Relaxed surfaces of Ba2Nb15O32 (R-3)

Miller indices refer to the conventional cell with roughly a = 7.9 Å, c = 35.9 Å. A slab's termination, or an adsorbate's site, needn't be the most stable one. Unless it was free, the lattice is the bulk crystal's, which may come from another functional.

A (01-18) slab (6 Ba, 45 Nb and 96 O atoms, net moment 2.7 μB), relaxed in r2SCAN with the first 61 atoms held:
147
Lattice="7.8041 0 0 0 21.5785 0 0 0 28.8607" pbc="T T F"
O 0.433 6.923 12.21
O 3.517 2.731 12.297
O 7.34 16.157 12.269
O 6.108 19.914 12.281
Nb 4.566 4.567 12.499
O 4.641 15.335 12.477
Nb 7.14 0.077 12.645
O 7.065 10.888 12.667
O 0.385 1.913 12.847
O 5.598 6.309 12.863
O 4.366 10.065 12.875
O 3.469 19.3 12.934
Nb 1.333 16.425 13.246
O 0.667 18.425 13.262
O 5.497 0.981 13.449
O 1.604 14.508 13.354
O 2.873 5.344 13.498
O 1.643 9.581 13.527
Nb 1.6 20.301 13.536
Nb 6.037 15.798 13.66
O 2.692 0.424 13.816
O 6.664 13.836 13.797
Nb 7.37 6.709 13.931
Nb 3.902 1.917 14.005
Ba 3.902 12.726 14.035
O 5.496 17.62 14.04
O 0 4.66 14.075
O 6.9 8.511 14.231
Nb 6.868 19.341 14.169
O 5.063 3.583 14.409
Nb 0 10.289 14.43
O 2.741 16.994 14.452
O 0.904 12.066 14.629
Nb 0.936 1.237 14.692
O 2.308 2.957 14.821
Ba 3.902 7.852 14.826
O 0 15.917 14.786
Nb 0.434 13.869 14.93
Nb 3.902 18.661 14.856
O 5.112 20.154 15.045
O 1.14 6.741 15.064
Nb 1.767 4.78 15.201
Nb 6.204 0.277 15.324
O 6.161 10.997 15.333
O 4.931 15.234 15.363
O 2.307 19.597 15.412
O 6.2 6.07 15.506
O 7.137 2.153 15.599
Nb 6.471 4.152 15.614
O 4.335 1.278 15.927
O 3.438 10.512 15.985
O 2.206 14.269 15.998
O 7.419 18.664 16.013
O 0.739 9.69 16.194
Nb 0.664 20.501 16.216
O 3.163 5.243 16.383
Nb 3.238 16.011 16.361
O 1.696 0.664 16.579
O 0.464 4.421 16.592
O 4.287 17.847 16.564
O 7.371 13.655 16.651
O 6.161 0.91 7.816
O 4.761 5.21 7.99
O 7.496 8.395 8.314
O 3.406 0.271 8.594
O 2.782 12.127 8.624
O 2.154 4.002 8.678
Nb 3.071 5.588 8.828
O 0.65 20.748 8.884
Nb 5.259 0.628 9.225
O 4.624 2.594 9.573
Nb 5.419 4.515 9.683
O 1.615 6.774 9.693
O 5.51 20.247 9.714
Nb 2.004 21.418 9.771
Nb 7.78 7.786 9.877
O 6.505 6.256 9.963
Nb 3.544 12.31 10.144
O 2.658 19.483 10.147
O 1.504 1.747 10.24
O 3.491 14.282 10.261
Nb 2.972 3.4 10.418
O 3.874 10.235 10.4
Ba 7.713 18.712 10.376
O 6.656 1.141 10.714
O 1.004 9.386 10.684
O 5.535 12.128 10.726
O 4.642 17.53 10.66
O 6.16 8.665 10.917
Nb 3.621 16.075 11.042
Nb 4.894 6.863 11.069
Nb 4.245 19.799 11.127
Nb 0.008 2.647 11.206
O 3.793 21.557 11.207
O 1.187 4.222 11.286
O 1.837 16.657 11.312
O 6.272 3.766 11.548
Nb 5.592 10.335 11.549
Ba 0.061 13.266 11.451
Nb 2.259 5.92 11.557
O 2.343 11.854 11.633
O 0.991 20.912 11.687
O 3.222 7.865 11.796
Nb 2.425 9.699 11.771
Nb 5.379 10.879 17.09
O 4.582 12.713 17.065
O 5.461 8.724 17.228
O 6.813 21.244 17.173
Nb 2.212 10.243 17.312
Nb 5.545 14.658 17.303
O 1.532 16.812 17.313
Ba 7.743 7.311 17.41
O 5.967 3.921 17.549
O 6.617 16.356 17.574
Nb 3.559 0.779 17.734
Nb 7.796 17.931 17.655
O 4.011 20.599 17.653
Nb 4.183 4.503 17.819
Nb 2.911 13.715 17.792
O 1.644 11.913 17.944
O 2.269 8.45 18.135
O 1.149 19.437 18.147
O 3.162 3.047 18.201
O 6.8 11.191 18.176
Nb 4.832 17.178 18.442
Ba 0.091 1.866 18.485
O 3.93 10.343 18.461
O 4.313 6.296 18.6
O 6.3 18.83 18.621
O 5.146 1.095 18.714
Nb 4.26 8.268 18.717
O 1.299 14.322 18.897
Nb 0.024 12.792 18.984
O 2.294 0.331 19.147
Nb 5.8 20.739 19.089
O 6.189 13.804 19.168
Nb 2.386 16.063 19.178
O 3.18 17.984 19.288
Nb 2.546 19.949 19.635
Nb 4.733 14.99 20.033
O 7.155 21.408 19.976
O 5.022 8.45 20.236
O 5.65 16.576 20.182
O 4.398 20.307 20.267
O 0.308 12.183 20.547
O 3.043 15.368 20.87
O 1.643 19.667 21.045

A (0001) slab (6 Ba, 45 Nb and 96 O atoms, net moment 1 μB), relaxed in r2SCAN with the first 63 atoms held:
147
Lattice="13.517 0 0 6.7585 11.7061 0 0 0 27.8002" pbc="T T F"
O 4.506 0 12.436
O 11.264 3.902 12.436
O 4.506 7.804 12.436
O 9.221 1.696 12.542
O 3.617 2.873 12.542
O 14.196 3.235 12.542
O 15.979 5.598 12.542
O 10.376 6.775 12.542
O 7.438 7.137 12.542
O 9.221 9.5 12.542
O 17.134 10.677 12.542
O 14.196 11.039 12.542
O 1.59 0.433 12.749
O 12.347 1.161 12.749
O 6.338 2.308 12.749
O 8.349 4.335 12.749
O 5.589 5.063 12.749
O 13.096 6.21 12.749
O 15.107 8.237 12.749
O 12.347 8.965 12.749
O 6.338 10.112 12.749
Nb 10.476 0.664 13.803
Nb 7.705 0.936 13.803
Nb 2.095 2.302 13.803
Nb 3.717 4.566 13.803
Nb 14.463 4.838 13.803
Nb 8.854 6.204 13.803
Nb 10.476 8.468 13.803
Nb 7.705 8.74 13.803
Nb 15.612 10.106 13.803
Nb 0 0 14.003
Nb 6.759 3.902 14.003
Nb 13.517 7.804 14.003
O 6.125 0.385 14.972
O 3.363 1.21 14.972
O 13.993 1.595 14.982
O 10.788 2.307 14.972
O 7.901 2.692 14.982
O 5.139 3.517 14.982
O 12.883 4.287 14.972
O 10.121 5.112 14.972
O 7.235 5.497 14.982
O 4.029 6.209 14.972
O 14.66 6.594 14.982
O 11.898 7.419 14.982
O 6.125 8.189 14.972
O 16.88 9.014 14.972
O 13.993 9.399 14.982
O 10.788 10.111 14.972
O 7.901 10.496 14.982
O 18.656 11.321 14.982
Nb 4.506 0 15.951
Nb 11.264 3.902 15.951
Nb 4.506 7.804 15.951
Nb 9.169 1.6 16.151
Nb 3.56 2.966 16.151
Nb 14.306 3.238 16.151
Nb 15.927 5.502 16.151
Nb 10.318 6.868 16.151
Nb 7.547 7.14 16.151
Nb 9.169 9.404 16.151
Nb 17.077 10.77 16.151
Nb 14.306 11.043 16.151
O 13.398 0.185 7.751
O 7.314 3.982 7.804
O 12.872 6.255 8.032
Ba 11.582 3.993 8.361
Nb 13.497 0.065 9.478
Nb 7.007 3.852 9.503
Nb 13.222 7.291 9.461
O 13.671 1.831 10.107
O 8.292 2.56 10.091
O 5.301 3.101 10.077
O 14.966 6.676 10.147
O 13.55 9.271 10.07
O 8.235 10.746 10.09
O 18.652 10.967 10.142
O 6.946 5.684 10.163
O 11.443 7.346 10.181
O 10.162 4.948 10.319
O 10.965 2.282 10.41
Ba 2.282 3.899 10.386
O 12.899 4.34 10.447
Ba 8.899 7.908 10.352
Ba 15.819 11.674 10.379
O 6.156 0.41 10.529
O 3.282 1.201 10.546
O 4.112 6.136 10.545
O 6.132 8.311 10.536
O 16.764 8.969 10.546
O 10.867 10.074 10.536
Nb 12.576 10.265 11.328
Nb 5.06 1.697 11.429
Nb 9.466 3.468 11.431
Nb 11.8 5.823 11.384
Nb 5.751 6.473 11.448
Nb 16.203 7.371 11.408
Nb 18.524 9.506 11.487
Nb 9.564 11.31 11.494
Nb 12.477 2.683 11.572
O 4.927 1.587 17.162
O 12.428 2.744 17.16
O 9.703 3.477 17.195
O 11.672 5.462 17.183
O 5.654 6.672 17.184
O 16.438 7.376 17.161
O 18.436 9.369 17.194
O 12.412 10.566 17.195
O 9.709 11.278 17.184
O 10.604 0.718 17.306
O 7.594 1.021 17.306
O 6.761 3.908 17.277
O 13.511 7.804 17.277
O 15.596 9.968 17.307
O 6.762 11.701 17.277
O 2.063 2.218 17.355
O 3.805 4.58 17.356
O 14.407 4.907 17.356
O 8.815 6.136 17.363
O 10.554 8.468 17.363
O 7.665 8.808 17.362
Nb 12.444 1.044 18.241
Nb 6.391 2.451 18.241
Nb 14.958 8.212 18.241
Nb 1.95 0.483 18.677
Nb 8.686 4.452 18.663
Nb 5.365 5.35 18.678
Nb 12.96 5.873 18.678
Nb 12.076 9.199 18.663
Nb 6.271 9.761 18.663
O 13.893 1.611 19.326
O 7.948 2.798 19.345
O 5.175 3.422 19.326
O 14.725 6.673 19.325
O 13.878 9.386 19.345
O 18.725 11.228 19.345
O 7.146 5.54 19.367
O 11.905 7.32 19.367
O 7.984 10.552 19.367
Ba 2.253 3.902 19.725
O 3.074 1.207 19.792
O 13.025 4.538 19.793
O 9.848 5.12 19.778
O 4.176 5.961 19.792
Ba 9.012 7.804 19.786
O 6.269 8.421 19.778
O 10.917 9.87 19.778
